Relaxed structures from a DFT study of the reaction H(g) + F* → HF(g) (abstraction by a radical) at a surface Si atom on otherwise H-covered 4H-SiC(0001)

They can include metastable forms and reference structures, such as a clean host or a free molecule. Learned potentials proposed many of the starting structures, and made any amorphous part.

A slab (C48FH23Si48), relaxed in r2SCAN+rVV10 with the first 36 atoms held:
120
Lattice="10.6518 0 0 -5.3259 9.2247 0 0 0 30" pbc="T T F"
H 1.775 0 6
H 7.101 0 6
H -0.888 1.538 6
H 4.438 1.538 6
H 1.775 3.075 6
H 7.101 3.075 6
H -0.888 4.612 6
H 4.438 4.612 6
H -3.551 6.15 6
H 1.775 6.15 6
H -0.888 7.687 6
H 4.438 7.687 6
C 1.775 0 7.08
C 7.101 0 7.08
C -0.888 1.538 7.08
C 4.438 1.538 7.08
C 1.775 3.075 7.08
C 7.101 3.075 7.08
C -0.888 4.612 7.08
C 4.438 4.612 7.08
C -3.551 6.15 7.08
C 1.775 6.15 7.08
C -0.888 7.687 7.08
C 4.438 7.687 7.08
Si 3.551 0 7.707
Si 8.877 0 7.707
Si 0.888 1.538 7.707
Si 6.213 1.538 7.707
Si -1.775 3.075 7.707
Si 3.551 3.075 7.707
Si 0.888 4.612 7.707
Si 6.213 4.612 7.707
Si -1.775 6.15 7.707
Si 3.551 6.15 7.707
Si -4.438 7.687 7.707
Si 0.888 7.687 7.707
C 3.551 0 9.589
C 8.877 0 9.589
C 0.888 1.538 9.589
C 6.213 1.538 9.589
C -1.775 3.075 9.589
C 3.55 3.075 9.589
C 0.888 4.612 9.589
C 6.213 4.612 9.589
C -1.775 6.15 9.589
C 3.551 6.15 9.589
C -4.438 7.687 9.589
C 0.888 7.687 9.589
Si 0 0 10.223
Si 5.326 0 10.223
Si 2.663 1.537 10.223
Si 7.989 1.538 10.222
Si 0 3.075 10.223
Si 5.326 3.075 10.223
Si -2.663 4.612 10.223
Si 2.663 4.613 10.223
Si 0 6.15 10.223
Si 5.326 6.15 10.223
Si -2.663 7.687 10.223
Si 2.663 7.687 10.223
C 0 0.001 12.113
C 5.326 0 12.112
C 2.663 1.538 12.113
C 7.989 1.538 12.112
C 0 3.075 12.113
C 5.325 3.075 12.113
C -2.663 4.613 12.112
C 2.663 4.612 12.113
C 0 6.15 12.113
C 5.326 6.15 12.112
C -2.663 7.687 12.112
C 2.663 7.687 12.112
Si 3.551 0 12.741
Si 8.876 0 12.74
Si 0.887 1.537 12.739
Si 6.213 1.537 12.74
Si -1.776 3.075 12.741
Si 3.551 3.075 12.739
Si 0.887 4.613 12.739
Si 6.213 4.613 12.741
Si -1.776 6.15 12.74
Si 3.551 6.15 12.741
Si -4.438 7.687 12.74
Si 0.888 7.688 12.741
C 3.551 -0.001 14.625
C 8.877 0.001 14.624
C 0.89 1.542 14.63
C 6.213 1.538 14.624
C -1.776 3.075 14.625
C 3.546 3.075 14.63
C 0.89 4.609 14.63
C 6.213 4.612 14.624
C -1.775 6.149 14.624
C 3.551 6.151 14.625
C -4.438 7.688 14.624
C 0.888 7.687 14.624
Si 7.101 0 15.243
Si 4.439 1.535 15.247
Si 9.761 1.538 15.247
Si 1.775 3.075 15.21
Si 7.1 3.075 15.244
Si -0.891 4.611 15.247
Si 4.439 4.616 15.247
Si -3.551 6.15 15.243
Si 1.778 6.152 15.247
Si -0.887 7.686 15.244
Si 4.439 7.689 15.244
Si -3.548 9.223 15.247
H 7.102 0 16.734
H 4.449 1.531 16.736
H 9.753 1.532 16.736
H 7.1 3.076 16.734
H -0.899 4.618 16.736
H 4.449 4.619 16.736
H -3.551 6.15 16.734
H 1.776 6.163 16.736
H -0.887 7.686 16.734
H 4.439 7.689 16.734
H -3.55 9.212 16.736
F 1.776 3.075 16.813

A slab (C48FH24Si48, net moment 1 μB), relaxed in r2SCAN+rVV10 with the first 36 atoms held:
121
Lattice="10.6518 0 0 -5.3259 9.2247 0 0 0 30" pbc="T T F"
H 1.775 0 6
H 7.101 0 6
H -0.888 1.538 6
H 4.438 1.538 6
H 1.775 3.075 6
H 7.101 3.075 6
H -0.888 4.612 6
H 4.438 4.612 6
H -3.551 6.15 6
H 1.775 6.15 6
H -0.888 7.687 6
H 4.438 7.687 6
C 1.775 0 7.08
C 7.101 0 7.08
C -0.888 1.538 7.08
C 4.438 1.538 7.08
C 1.775 3.075 7.08
C 7.101 3.075 7.08
C -0.888 4.612 7.08
C 4.438 4.612 7.08
C -3.551 6.15 7.08
C 1.775 6.15 7.08
C -0.888 7.687 7.08
C 4.438 7.687 7.08
Si 3.551 0 7.707
Si 8.877 0 7.707
Si 0.888 1.538 7.707
Si 6.213 1.538 7.707
Si -1.775 3.075 7.707
Si 3.551 3.075 7.707
Si 0.888 4.612 7.707
Si 6.213 4.612 7.707
Si -1.775 6.15 7.707
Si 3.551 6.15 7.707
Si -4.438 7.687 7.707
Si 0.888 7.687 7.707
C 3.551 0 9.589
C 8.876 0 9.589
C 0.887 1.538 9.589
C 6.213 1.538 9.589
C -1.775 3.075 9.589
C 3.55 3.075 9.589
C 0.888 4.612 9.589
C 6.213 4.612 9.589
C -1.775 6.15 9.589
C 3.551 6.15 9.589
C -4.438 7.687 9.589
C 0.888 7.687 9.589
Si 0 0 10.223
Si 5.326 0 10.223
Si 2.663 1.537 10.223
Si 7.989 1.538 10.223
Si 0 3.075 10.223
Si 5.326 3.075 10.223
Si -2.663 4.612 10.223
Si 2.663 4.612 10.223
Si 0 6.15 10.223
Si 5.326 6.15 10.223
Si -2.663 7.687 10.223
Si 2.663 7.687 10.223
C 0 0 12.113
C 5.326 0 12.112
C 2.663 1.537 12.113
C 7.989 1.538 12.112
C 0 3.075 12.113
C 5.326 3.075 12.113
C -2.663 4.613 12.112
C 2.663 4.612 12.113
C 0 6.15 12.113
C 5.326 6.15 12.112
C -2.663 7.687 12.112
C 2.663 7.687 12.112
Si 3.551 -0.001 12.741
Si 8.876 0 12.741
Si 0.887 1.537 12.739
Si 6.214 1.537 12.741
Si -1.776 3.075 12.741
Si 3.551 3.075 12.739
Si 0.887 4.613 12.739
Si 6.213 4.613 12.741
Si -1.776 6.15 12.741
Si 3.551 6.15 12.741
Si -4.438 7.687 12.74
Si 0.888 7.688 12.741
C 3.551 -0.001 14.625
C 8.877 0.001 14.624
C 0.89 1.542 14.63
C 6.213 1.538 14.624
C -1.776 3.075 14.625
C 3.546 3.075 14.63
C 0.89 4.608 14.63
C 6.213 4.612 14.624
C -1.775 6.149 14.624
C 3.551 6.151 14.625
C -4.438 7.688 14.624
C 0.888 7.687 14.624
Si 7.101 0 15.243
Si 4.439 1.535 15.247
Si 9.761 1.538 15.248
Si 1.775 3.075 15.21
Si 7.1 3.075 15.244
Si -0.891 4.611 15.248
Si 4.439 4.616 15.248
Si -3.551 6.15 15.243
Si 1.778 6.152 15.247
Si -0.887 7.686 15.244
Si 4.439 7.688 15.244
Si -3.548 9.223 15.248
H 7.102 0 16.734
H 4.449 1.531 16.736
H 9.753 1.531 16.736
H 7.1 3.075 16.734
H -0.899 4.618 16.736
H 4.449 4.62 16.736
H -3.551 6.15 16.734
H 1.776 6.163 16.736
H -0.887 7.686 16.735
H 4.439 7.688 16.735
H -3.55 9.212 16.737
F 1.776 3.075 16.813
H 5.298 3.044 22.041

A slab (C48FH24Si48, net moment 1 μB), relaxed in r2SCAN+rVV10 with the first 36 atoms held:
121
Lattice="10.6518 0 0 -5.3259 9.2247 0 0 0 30" pbc="T T F"
H 1.775 0 6
H 7.101 0 6
H -0.888 1.538 6
H 4.438 1.538 6
H 1.775 3.075 6
H 7.101 3.075 6
H -0.888 4.612 6
H 4.438 4.612 6
H -3.551 6.15 6
H 1.775 6.15 6
H -0.888 7.687 6
H 4.438 7.687 6
C 1.775 0 7.08
C 7.101 0 7.08
C -0.888 1.538 7.08
C 4.438 1.538 7.08
C 1.775 3.075 7.08
C 7.101 3.075 7.08
C -0.888 4.612 7.08
C 4.438 4.612 7.08
C -3.551 6.15 7.08
C 1.775 6.15 7.08
C -0.888 7.687 7.08
C 4.438 7.687 7.08
Si 3.551 0 7.707
Si 8.877 0 7.707
Si 0.888 1.538 7.707
Si 6.213 1.538 7.707
Si -1.775 3.075 7.707
Si 3.551 3.075 7.707
Si 0.888 4.612 7.707
Si 6.213 4.612 7.707
Si -1.775 6.15 7.707
Si 3.551 6.15 7.707
Si -4.438 7.687 7.707
Si 0.888 7.687 7.707
C 3.551 0 9.589
C 8.876 0 9.589
C 0.888 1.538 9.589
C 6.213 1.538 9.589
C -1.775 3.075 9.589
C 3.55 3.075 9.589
C 0.888 4.612 9.589
C 6.213 4.612 9.589
C -1.775 6.15 9.589
C 3.551 6.15 9.589
C -4.438 7.687 9.589
C 0.888 7.687 9.589
Si 0 0 10.223
Si 5.326 0 10.223
Si 2.663 1.537 10.223
Si 7.989 1.538 10.223
Si 0 3.075 10.223
Si 5.326 3.075 10.223
Si -2.663 4.612 10.223
Si 2.663 4.612 10.223
Si 0 6.15 10.223
Si 5.326 6.15 10.223
Si -2.663 7.687 10.223
Si 2.663 7.687 10.223
C 0 0.001 12.113
C 5.326 0 12.112
C 2.663 1.537 12.113
C 7.989 1.538 12.112
C 0 3.075 12.113
C 5.326 3.075 12.113
C -2.663 4.613 12.112
C 2.663 4.612 12.113
C 0 6.15 12.113
C 5.326 6.15 12.112
C -2.663 7.687 12.112
C 2.663 7.687 12.112
Si 3.551 0 12.741
Si 8.876 0 12.74
Si 0.887 1.537 12.739
Si 6.214 1.537 12.741
Si -1.776 3.075 12.741
Si 3.551 3.075 12.739
Si 0.887 4.613 12.74
Si 6.213 4.613 12.741
Si -1.776 6.15 12.741
Si 3.551 6.15 12.741
Si -4.438 7.687 12.741
Si 0.888 7.688 12.741
C 3.551 0 14.625
C 8.877 0.001 14.624
C 0.89 1.542 14.63
C 6.213 1.538 14.624
C -1.776 3.075 14.625
C 3.546 3.075 14.63
C 0.89 4.609 14.63
C 6.213 4.612 14.624
C -1.775 6.149 14.624
C 3.551 6.151 14.625
C -4.438 7.688 14.624
C 0.888 7.687 14.624
Si 7.101 0 15.243
Si 4.439 1.535 15.247
Si 9.761 1.538 15.247
Si 1.775 3.075 15.21
Si 7.1 3.075 15.244
Si -0.891 4.611 15.248
Si 4.439 4.616 15.247
Si -3.551 6.15 15.243
Si 1.778 6.152 15.248
Si -0.887 7.687 15.244
Si 4.439 7.689 15.244
Si -3.548 9.223 15.248
H 7.102 0 16.734
H 4.449 1.531 16.736
H 9.751 1.53 16.736
H 7.1 3.076 16.734
H -0.899 4.618 16.737
H 4.451 4.62 16.736
H -3.551 6.15 16.734
H 1.776 6.163 16.737
H -0.888 7.688 16.734
H 4.439 7.689 16.734
H -3.55 9.213 16.737
F 1.776 3.075 16.814
H 0.865 4.563 20.713

A slab (C48FH24Si48, net moment 1 μB), relaxed in r2SCAN+rVV10 with the first 36 atoms held:
121
Lattice="10.6518 0 0 -5.3259 9.2247 0 0 0 30" pbc="T T F"
H 1.775 0 6
H 7.101 0 6
H -0.888 1.538 6
H 4.438 1.538 6
H 1.775 3.075 6
H 7.101 3.075 6
H -0.888 4.612 6
H 4.438 4.612 6
H -3.551 6.15 6
H 1.775 6.15 6
H -0.888 7.687 6
H 4.438 7.687 6
C 1.775 0 7.08
C 7.101 0 7.08
C -0.888 1.538 7.08
C 4.438 1.538 7.08
C 1.775 3.075 7.08
C 7.101 3.075 7.08
C -0.888 4.612 7.08
C 4.438 4.612 7.08
C -3.551 6.15 7.08
C 1.775 6.15 7.08
C -0.888 7.687 7.08
C 4.438 7.687 7.08
Si 3.551 0 7.707
Si 8.877 0 7.707
Si 0.888 1.538 7.707
Si 6.213 1.538 7.707
Si -1.775 3.075 7.707
Si 3.551 3.075 7.707
Si 0.888 4.612 7.707
Si 6.213 4.612 7.707
Si -1.775 6.15 7.707
Si 3.551 6.15 7.707
Si -4.438 7.687 7.707
Si 0.888 7.687 7.707
C 3.551 0 9.589
C 8.877 0 9.589
C 0.888 1.538 9.589
C 6.213 1.538 9.589
C -1.775 3.075 9.589
C 3.551 3.075 9.589
C 0.888 4.612 9.589
C 6.213 4.612 9.589
C -1.775 6.15 9.589
C 3.551 6.15 9.589
C -4.438 7.687 9.589
C 0.888 7.687 9.589
Si 0 0 10.223
Si 5.326 0 10.223
Si 2.663 1.537 10.223
Si 7.989 1.537 10.223
Si 0 3.075 10.223
Si 5.326 3.075 10.223
Si -2.663 4.612 10.223
Si 2.663 4.613 10.223
Si 0 6.15 10.223
Si 5.326 6.15 10.223
Si -2.663 7.687 10.223
Si 2.663 7.687 10.223
C 0 0 12.113
C 5.326 0 12.112
C 2.663 1.538 12.113
C 7.989 1.537 12.112
C 0 3.075 12.113
C 5.326 3.075 12.113
C -2.663 4.612 12.112
C 2.663 4.612 12.113
C 0 6.15 12.113
C 5.326 6.15 12.112
C -2.663 7.687 12.112
C 2.663 7.687 12.112
Si 3.551 0 12.741
Si 8.876 0 12.741
Si 0.887 1.537 12.739
Si 6.214 1.537 12.741
Si -1.776 3.075 12.74
Si 3.551 3.075 12.74
Si 0.888 4.613 12.738
Si 6.214 4.613 12.741
Si -1.776 6.15 12.74
Si 3.551 6.15 12.741
Si -4.438 7.687 12.741
Si 0.888 7.688 12.741
C 3.551 -0.001 14.625
C 8.877 0.001 14.624
C 0.89 1.542 14.63
C 6.213 1.538 14.624
C -1.776 3.075 14.625
C 3.546 3.075 14.63
C 0.891 4.608 14.629
C 6.213 4.612 14.624
C -1.775 6.15 14.623
C 3.551 6.151 14.625
C -4.438 7.688 14.624
C 0.888 7.686 14.624
Si 7.101 0 15.244
Si 4.439 1.535 15.248
Si 9.761 1.538 15.248
Si 1.775 3.075 15.211
Si 7.1 3.075 15.245
Si -0.89 4.612 15.242
Si 4.439 4.615 15.248
Si -3.551 6.15 15.244
Si 1.778 6.152 15.248
Si -0.887 7.686 15.244
Si 4.439 7.688 15.245
Si -3.548 9.223 15.248
H 7.102 0 16.735
H 4.449 1.531 16.737
H 9.754 1.531 16.737
H 7.101 3.075 16.736
H -0.903 4.606 16.739
H 4.449 4.62 16.737
H -3.549 6.149 16.735
H 1.775 6.162 16.737
H -0.887 7.685 16.735
H 4.439 7.689 16.735
H -3.55 9.213 16.737
F 1.772 3.076 16.814
H -1.306 3.552 18.308

A slab (C48H23Si48, net moment 1 μB), relaxed in r2SCAN+rVV10 with the first 36 atoms held:
119
Lattice="10.6518 0 0 -5.3259 9.2247 0 0 0 30" pbc="T T F"
H 1.775 0 6
H 7.101 0 6
H -0.888 1.538 6
H 4.438 1.538 6
H 1.775 3.075 6
H 7.101 3.075 6
H -0.888 4.612 6
H 4.438 4.612 6
H -3.551 6.15 6
H 1.775 6.15 6
H -0.888 7.687 6
H 4.438 7.687 6
C 1.775 0 7.08
C 7.101 0 7.08
C -0.888 1.538 7.08
C 4.438 1.538 7.08
C 1.775 3.075 7.08
C 7.101 3.075 7.08
C -0.888 4.612 7.08
C 4.438 4.612 7.08
C -3.551 6.15 7.08
C 1.775 6.15 7.08
C -0.888 7.687 7.08
C 4.438 7.687 7.08
Si 3.551 0 7.707
Si 8.877 0 7.707
Si 0.888 1.538 7.707
Si 6.213 1.538 7.707
Si -1.775 3.075 7.707
Si 3.551 3.075 7.707
Si 0.888 4.612 7.707
Si 6.213 4.612 7.707
Si -1.775 6.15 7.707
Si 3.551 6.15 7.707
Si -4.438 7.687 7.707
Si 0.888 7.687 7.707
C 3.551 0 9.589
C 8.876 0 9.588
C 0.888 1.537 9.589
C 6.214 1.537 9.588
C -1.775 3.075 9.589
C 3.551 3.075 9.589
C 0.888 4.612 9.589
C 6.214 4.613 9.588
C -1.776 6.15 9.588
C 3.551 6.15 9.589
C -4.438 7.687 9.588
C 0.888 7.688 9.588
Si 0 -0.001 10.222
Si 5.326 0 10.223
Si 2.663 1.537 10.223
Si 7.989 1.537 10.223
Si 0 3.075 10.223
Si 5.327 3.075 10.222
Si -2.663 4.612 10.223
Si 2.663 4.612 10.223
Si 5.326 6.15 10.223
Si 0 6.151 10.222
Si -2.663 7.687 10.223
Si 2.663 7.687 10.223
C 5.326 0 12.113
C 2.663 1.537 12.114
C 7.989 1.537 12.113
C 0 3.075 12.114
C 5.327 3.075 12.111
C -2.663 4.612 12.113
C 2.663 4.612 12.114
C 5.326 6.15 12.113
C -0.001 6.151 12.111
C -2.663 7.688 12.113
C 2.663 7.687 12.113
C 5.325 9.223 12.111
Si 3.551 0 12.742
Si 8.876 0 12.74
Si 0.887 1.537 12.738
Si 6.214 1.538 12.74
Si -1.776 3.075 12.742
Si 3.551 3.075 12.738
Si 0.887 4.613 12.738
Si 6.214 4.612 12.74
Si -1.775 6.15 12.74
Si 3.551 6.15 12.742
Si -4.438 7.687 12.74
Si 0.888 7.687 12.74
C 3.55 0 14.627
C 8.876 0 14.625
C 0.883 1.53 14.626
C 6.214 1.537 14.625
C -1.775 3.075 14.627
C 3.56 3.075 14.626
C 0.883 4.62 14.626
C 6.214 4.612 14.625
C 3.55 6.149 14.627
C -1.776 6.15 14.625
C -4.438 7.687 14.625
C 0.888 7.688 14.625
Si 7.101 0 15.243
Si 4.441 1.535 15.248
Si 9.761 1.536 15.247
Si 1.775 3.075 15.218
Si 7.101 3.075 15.244
Si -0.891 4.613 15.247
Si 4.441 4.614 15.248
Si -3.551 6.15 15.243
Si 1.776 6.153 15.247
Si -0.887 7.687 15.244
Si 4.438 7.688 15.244
Si -3.55 9.222 15.247
H 7.101 0 16.734
H 4.442 1.536 16.738
H 9.761 1.535 16.738
H 7.1 3.075 16.735
H -0.891 4.615 16.738
H 4.442 4.614 16.738
H -3.551 6.15 16.734
H 1.775 6.154 16.738
H -0.887 7.686 16.735
H 4.439 7.689 16.735
H -3.551 9.221 16.738
